Relaxed structures from a DFT study of the reaction NMe2* → MeN=CH2* + H* (ligand's decomposition on a metal; following HNMe2 → NMe2* + H) on bare Mo(110)

They can include metastable forms and reference structures, such as a clean host or a free molecule. Learned potentials proposed many of the starting structures, and made any amorphous part.

A slab (C2H6Mo64N), relaxed in r2SCAN+rVV10 with the first 32 atoms held:
73
Lattice="10.8912 0 0 -3.6304 10.2683 0 0 0 22.5" pbc="T T F"
Mo 0.908 1.284 6
Mo 3.63 1.284 6
Mo 6.353 1.284 6
Mo 9.076 1.284 6
Mo 0 3.851 6
Mo 2.723 3.851 6
Mo 5.446 3.851 6
Mo 8.168 3.851 6
Mo -0.908 6.418 6
Mo 1.815 6.418 6
Mo 4.538 6.418 6
Mo 7.261 6.418 6
Mo -1.815 8.985 6
Mo 0.908 8.985 6
Mo 3.63 8.985 6
Mo 6.353 8.985 6
Mo 0 0 8.223
Mo 2.723 0 8.223
Mo 5.446 0 8.223
Mo 8.168 0 8.223
Mo -0.908 2.567 8.223
Mo 1.815 2.567 8.223
Mo 4.538 2.567 8.223
Mo 7.261 2.567 8.223
Mo -1.815 5.134 8.223
Mo 0.908 5.134 8.223
Mo 3.63 5.134 8.223
Mo 6.353 5.134 8.223
Mo -2.723 7.701 8.223
Mo 0 7.701 8.223
Mo 2.723 7.701 8.223
Mo 5.446 7.701 8.223
Mo 0.894 1.285 10.45
Mo 5.459 3.85 10.449
Mo 1.814 6.418 10.44
Mo 0.909 8.984 10.44
Mo 3.62 1.294 10.466
Mo 6.347 1.294 10.455
Mo 9.075 1.285 10.454
Mo 0.006 3.84 10.455
Mo 2.733 3.84 10.466
Mo 8.169 3.849 10.454
Mo -0.909 6.417 10.451
Mo 4.538 6.42 10.456
Mo 7.264 6.419 10.46
Mo -1.816 8.983 10.456
Mo 3.632 8.986 10.451
Mo 6.35 8.983 10.46
Mo 8.166 0.005 12.588
Mo 10.873 0.011 12.586
Mo -0.88 2.56 12.59
Mo 7.233 2.574 12.59
Mo -1.813 5.129 12.588
Mo 0.894 5.146 12.573
Mo 6.371 5.123 12.586
Mo 3.634 5.164 12.557
Mo 0.012 7.688 12.58
Mo 2.71 7.715 12.58
Mo 5.458 7.708 12.588
Mo 8.156 7.694 12.588
Mo -0.911 10.238 12.557
Mo 1.829 10.256 12.573
Mo 4.522 2.521 12.68
Mo 1.831 2.613 12.68
N 3.177 2.566 14.414
H 3.089 0.441 14.749
H 3.264 4.691 14.751
C 3.136 1.396 15.302
C 3.216 3.736 15.304
H 4.043 1.333 15.917
H 2.309 3.798 15.919
H 2.259 1.436 15.958
H 4.094 3.696 15.96

A slab (C2H6Mo64N), relaxed in r2SCAN+rVV10 with the first 32 atoms held:
73
Lattice="10.8912 0 0 -3.6304 10.2683 0 0 0 22.5" pbc="T T F"
Mo 0.908 1.284 6
Mo 3.63 1.284 6
Mo 6.353 1.284 6
Mo 9.076 1.284 6
Mo 0 3.851 6
Mo 2.723 3.851 6
Mo 5.446 3.851 6
Mo 8.168 3.851 6
Mo -0.908 6.418 6
Mo 1.815 6.418 6
Mo 4.538 6.418 6
Mo 7.261 6.418 6
Mo -1.815 8.985 6
Mo 0.908 8.985 6
Mo 3.63 8.985 6
Mo 6.353 8.985 6
Mo 0 0 8.223
Mo 2.723 0 8.223
Mo 5.446 0 8.223
Mo 8.168 0 8.223
Mo -0.908 2.567 8.223
Mo 1.815 2.567 8.223
Mo 4.538 2.567 8.223
Mo 7.261 2.567 8.223
Mo -1.815 5.134 8.223
Mo 0.908 5.134 8.223
Mo 3.63 5.134 8.223
Mo 6.353 5.134 8.223
Mo -2.723 7.701 8.223
Mo 0 7.701 8.223
Mo 2.723 7.701 8.223
Mo 5.446 7.701 8.223
Mo 0.894 1.285 10.45
Mo 5.459 3.85 10.449
Mo 1.814 6.418 10.441
Mo 0.908 8.984 10.44
Mo 3.62 1.294 10.466
Mo 6.346 1.295 10.455
Mo 9.075 1.285 10.454
Mo 0.006 3.84 10.455
Mo 2.732 3.839 10.466
Mo 8.169 3.848 10.454
Mo -0.909 6.417 10.45
Mo 4.538 6.42 10.456
Mo 7.264 6.419 10.461
Mo -1.815 8.983 10.457
Mo 3.631 8.986 10.451
Mo 6.35 8.983 10.459
Mo 8.167 0.005 12.588
Mo 10.873 0.011 12.585
Mo -0.881 2.561 12.59
Mo 7.233 2.575 12.59
Mo -1.814 5.13 12.588
Mo 0.893 5.147 12.572
Mo 6.37 5.121 12.586
Mo 3.634 5.164 12.556
Mo 0.013 7.687 12.58
Mo 2.71 7.715 12.581
Mo 5.458 7.708 12.587
Mo 8.155 7.694 12.589
Mo -0.912 10.238 12.557
Mo 1.829 10.256 12.573
Mo 4.522 2.519 12.681
Mo 1.83 2.615 12.679
N 3.175 2.564 14.414
H 3.067 0.439 14.752
H 3.282 4.688 14.751
C 3.134 1.394 15.303
C 3.22 3.734 15.303
H 4.047 1.321 15.907
H 2.31 3.805 15.912
H 2.265 1.443 15.969
H 4.093 3.685 15.964

A slab (C2H6Mo64N), relaxed in r2SCAN+rVV10 with the first 32 atoms held:
73
Lattice="10.8912 0 0 -3.6304 10.2683 0 0 0 22.5" pbc="T T F"
Mo 0.908 1.284 6
Mo 3.63 1.284 6
Mo 6.353 1.284 6
Mo 9.076 1.284 6
Mo 0 3.851 6
Mo 2.723 3.851 6
Mo 5.446 3.851 6
Mo 8.168 3.851 6
Mo -0.908 6.418 6
Mo 1.815 6.418 6
Mo 4.538 6.418 6
Mo 7.261 6.418 6
Mo -1.815 8.985 6
Mo 0.908 8.985 6
Mo 3.63 8.985 6
Mo 6.353 8.985 6
Mo 0 0 8.223
Mo 2.723 0 8.223
Mo 5.446 0 8.223
Mo 8.168 0 8.223
Mo -0.908 2.567 8.223
Mo 1.815 2.567 8.223
Mo 4.538 2.567 8.223
Mo 7.261 2.567 8.223
Mo -1.815 5.134 8.223
Mo 0.908 5.134 8.223
Mo 3.63 5.134 8.223
Mo 6.353 5.134 8.223
Mo -2.723 7.701 8.223
Mo 0 7.701 8.223
Mo 2.723 7.701 8.223
Mo 5.446 7.701 8.223
Mo 5.467 3.858 10.433
Mo -0.913 6.414 10.449
Mo 1.815 6.419 10.444
Mo -1.84 8.965 10.426
Mo 0.906 1.285 10.466
Mo 3.625 1.293 10.455
Mo 6.353 1.291 10.453
Mo 9.076 1.284 10.455
Mo 0.01 3.839 10.457
Mo 2.735 3.846 10.466
Mo 8.175 3.848 10.456
Mo 4.539 6.421 10.455
Mo 7.26 6.416 10.459
Mo 0.901 8.993 10.46
Mo 3.625 8.99 10.457
Mo 6.348 8.985 10.454
Mo 8.157 0.003 12.583
Mo 10.884 0.016 12.595
Mo -0.889 2.559 12.596
Mo 4.543 2.555 12.644
Mo 7.243 2.563 12.586
Mo -1.808 5.138 12.58
Mo 0.943 5.122 12.58
Mo 6.356 5.117 12.581
Mo 3.633 5.182 12.559
Mo -0.009 7.699 12.593
Mo 2.717 7.714 12.599
Mo 5.454 7.711 12.587
Mo 8.159 7.703 12.58
Mo -0.965 10.234 12.576
Mo 5.412 0.036 12.661
Mo 1.81 2.622 12.712
H 1.449 8.598 13.722
C 3.788 0.933 14.336
N 3.285 2.288 14.312
H 2.941 0.192 14.583
H 4.52 0.745 15.133
H 3.026 4.045 15.423
C 3.298 3.001 15.589
H 4.296 2.961 16.039
H 2.575 2.555 16.281

A slab (C2H6Mo64N), relaxed in r2SCAN+rVV10 with the first 32 atoms held:
73
Lattice="10.8912 0 0 -3.6304 10.2683 0 0 0 22.5" pbc="T T F"
Mo 0.908 1.284 6
Mo 3.63 1.284 6
Mo 6.353 1.284 6
Mo 9.076 1.284 6
Mo 0 3.851 6
Mo 2.723 3.851 6
Mo 5.446 3.851 6
Mo 8.168 3.851 6
Mo -0.908 6.418 6
Mo 1.815 6.418 6
Mo 4.538 6.418 6
Mo 7.261 6.418 6
Mo -1.815 8.985 6
Mo 0.908 8.985 6
Mo 3.63 8.985 6
Mo 6.353 8.985 6
Mo 0 0 8.223
Mo 2.723 0 8.223
Mo 5.446 0 8.223
Mo 8.168 0 8.223
Mo -0.908 2.567 8.223
Mo 1.815 2.567 8.223
Mo 4.538 2.567 8.223
Mo 7.261 2.567 8.223
Mo -1.815 5.134 8.223
Mo 0.908 5.134 8.223
Mo 3.63 5.134 8.223
Mo 6.353 5.134 8.223
Mo -2.723 7.701 8.223
Mo 0 7.701 8.223
Mo 2.723 7.701 8.223
Mo 5.446 7.701 8.223
Mo 0.887 1.274 10.433
Mo 4.563 6.437 10.427
Mo 0.907 8.982 10.444
Mo 3.636 8.988 10.45
Mo 3.619 1.289 10.466
Mo 6.344 1.295 10.456
Mo 9.071 1.285 10.456
Mo 0.001 3.842 10.454
Mo 2.729 3.841 10.455
Mo 5.448 3.849 10.466
Mo 8.169 3.85 10.455
Mo -0.902 6.412 10.457
Mo 1.822 6.409 10.46
Mo 7.267 6.417 10.454
Mo -1.817 8.981 10.455
Mo 6.355 8.986 10.458
Mo -0.001 0.017 12.581
Mo 5.409 0.013 12.581
Mo -0.89 2.571 12.586
Mo 1.81 2.577 12.646
Mo 7.244 2.575 12.596
Mo -1.804 5.13 12.583
Mo 6.361 5.118 12.595
Mo 3.689 5.168 12.577
Mo 0.006 7.687 12.598
Mo 2.732 7.704 12.593
Mo 5.456 7.7 12.58
Mo 8.16 7.692 12.587
Mo -0.909 10.221 12.56
Mo 4.529 10.263 12.579
Mo 4.543 2.512 12.71
Mo 0.942 5.097 12.661
H 1.273 6.803 13.722
N 3.067 2.851 14.311
C 2.563 4.206 14.337
H 3.409 4.947 14.586
H 1.829 4.391 15.133
H 3.343 1.101 15.429
C 3.076 2.147 15.593
H 2.086 2.192 16.06
H 3.812 2.596 16.268

A slab (C2H6Mo64N), relaxed in r2SCAN+rVV10 with the first 32 atoms held:
73
Lattice="10.8912 0 0 -3.6304 10.2683 0 0 0 22.5" pbc="T T F"
Mo 0.908 1.284 6
Mo 3.63 1.284 6
Mo 6.353 1.284 6
Mo 9.076 1.284 6
Mo 0 3.851 6
Mo 2.723 3.851 6
Mo 5.446 3.851 6
Mo 8.168 3.851 6
Mo -0.908 6.418 6
Mo 1.815 6.418 6
Mo 4.538 6.418 6
Mo 7.261 6.418 6
Mo -1.815 8.985 6
Mo 0.908 8.985 6
Mo 3.63 8.985 6
Mo 6.353 8.985 6
Mo 0 0 8.223
Mo 2.723 0 8.223
Mo 5.446 0 8.223
Mo 8.168 0 8.223
Mo -0.908 2.567 8.223
Mo 1.815 2.567 8.223
Mo 4.538 2.567 8.223
Mo 7.261 2.567 8.223
Mo -1.815 5.134 8.223
Mo 0.908 5.134 8.223
Mo 3.63 5.134 8.223
Mo 6.353 5.134 8.223
Mo -2.723 7.701 8.223
Mo 0 7.701 8.223
Mo 2.723 7.701 8.223
Mo 5.446 7.701 8.223
Mo 0.888 1.273 10.431
Mo 8.17 3.848 10.449
Mo 4.557 6.44 10.429
Mo 0.909 8.983 10.44
Mo 3.618 1.29 10.466
Mo 6.343 1.297 10.454
Mo 9.071 1.286 10.453
Mo 0.001 3.846 10.455
Mo 2.727 3.847 10.463
Mo 5.447 3.851 10.472
Mo -0.899 6.407 10.453
Mo 1.818 6.41 10.454
Mo 7.267 6.414 10.459
Mo -1.814 8.978 10.461
Mo 3.629 8.992 10.45
Mo 6.354 8.994 10.452
Mo 5.413 0.018 12.587
Mo 10.877 0.005 12.575
Mo 1.801 2.549 12.638
Mo -0.901 2.559 12.583
Mo 7.235 2.579 12.595
Mo -1.796 5.124 12.583
Mo 0.944 5.104 12.647
Mo 6.389 5.116 12.601
Mo 3.643 5.224 12.612
Mo 0.029 7.671 12.59
Mo 2.684 7.738 12.574
Mo 5.45 7.721 12.599
Mo 8.171 7.685 12.583
Mo -0.914 10.224 12.562
Mo 4.525 10.259 12.585
Mo 4.529 2.533 12.695
H 5.142 6.072 13.704
N 3.037 2.886 14.298
C 2.491 4.232 14.353
H 3.293 4.974 14.664
H 1.717 4.361 15.122
H 3.427 1.159 15.421
C 3.114 2.192 15.584
H 2.136 2.195 16.078
H 3.844 2.682 16.236

A slab (C2H6Mo64N), relaxed in r2SCAN+rVV10 with the first 32 atoms held:
73
Lattice="10.8912 0 0 -3.6304 10.2683 0 0 0 22.5" pbc="T T F"
Mo 0.908 1.284 6
Mo 3.63 1.284 6
Mo 6.353 1.284 6
Mo 9.076 1.284 6
Mo 0 3.851 6
Mo 2.723 3.851 6
Mo 5.446 3.851 6
Mo 8.168 3.851 6
Mo -0.908 6.418 6
Mo 1.815 6.418 6
Mo 4.538 6.418 6
Mo 7.261 6.418 6
Mo -1.815 8.985 6
Mo 0.908 8.985 6
Mo 3.63 8.985 6
Mo 6.353 8.985 6
Mo 0 0 8.223
Mo 2.723 0 8.223
Mo 5.446 0 8.223
Mo 8.168 0 8.223
Mo -0.908 2.567 8.223
Mo 1.815 2.567 8.223
Mo 4.538 2.567 8.223
Mo 7.261 2.567 8.223
Mo -1.815 5.134 8.223
Mo 0.908 5.134 8.223
Mo 3.63 5.134 8.223
Mo 6.353 5.134 8.223
Mo -2.723 7.701 8.223
Mo 0 7.701 8.223
Mo 2.723 7.701 8.223
Mo 5.446 7.701 8.223
Mo 9.081 1.282 10.442
Mo 5.451 3.875 10.43
Mo -1.828 8.958 10.426
Mo 0.919 1.276 10.454
Mo 3.64 1.278 10.457
Mo 6.345 1.29 10.464
Mo 0.009 3.849 10.458
Mo 2.728 3.851 10.459
Mo 8.174 3.852 10.459
Mo -0.906 6.414 10.452
Mo 1.812 6.419 10.457
Mo 4.54 6.421 10.452
Mo 7.26 6.417 10.458
Mo 0.905 8.984 10.466
Mo 3.616 8.989 10.455
Mo 6.348 8.984 10.454
Mo 8.15 0.016 12.587
Mo 10.873 0.013 12.574
Mo -0.874 2.549 12.584
Mo 4.57 2.561 12.642
Mo 7.305 2.578 12.56
Mo -1.812 5.142 12.585
Mo 0.901 5.132 12.602
Mo 3.655 5.11 12.605
Mo 6.334 5.124 12.588
Mo 0.008 7.695 12.589
Mo 2.694 7.718 12.588
Mo 5.438 7.697 12.579
Mo 8.167 7.685 12.576
Mo -0.956 10.229 12.592
Mo 5.482 0.005 12.699
Mo 1.858 2.542 12.661
H 2.181 4.247 13.724
C 3.214 1.309 14.343
N 4.662 1.271 14.303
H 2.795 0.271 14.612
H 2.809 1.951 15.137
H 6.409 1.5 15.437
C 5.331 1.429 15.594
H 4.982 2.337 16.097
H 5.125 0.565 16.234
